Relaxed crystal structures

Nb5Si3N (P63/mcm), relaxed in r2SCAN:
{"group": "P6_3/mcm", "cell": {"a": 7.499, "c": 5.374}, "sites": [["Nb", "4d", "1/3", "2/3", 0], ["Nb", "6g", 0.2327, 0, 0.25], ["Si", "6g", 0.5934, 0, 0.25], ["N", "2b", 0, 0, 0]]}

Ni5CuSi3 (P63/mcm), relaxed in r2SCAN:
{"group": "P6_3/mcm", "cell": {"a": 6.753, "c": 4.927}, "sites": [["Ni", "4d", "1/3", "2/3", 0], ["Ni", "6g", 0.3159, 0, 0.25], ["Cu", "2b", 0, 0, 0], ["Si", "6g", 0.6455, 0, 0.25]]}
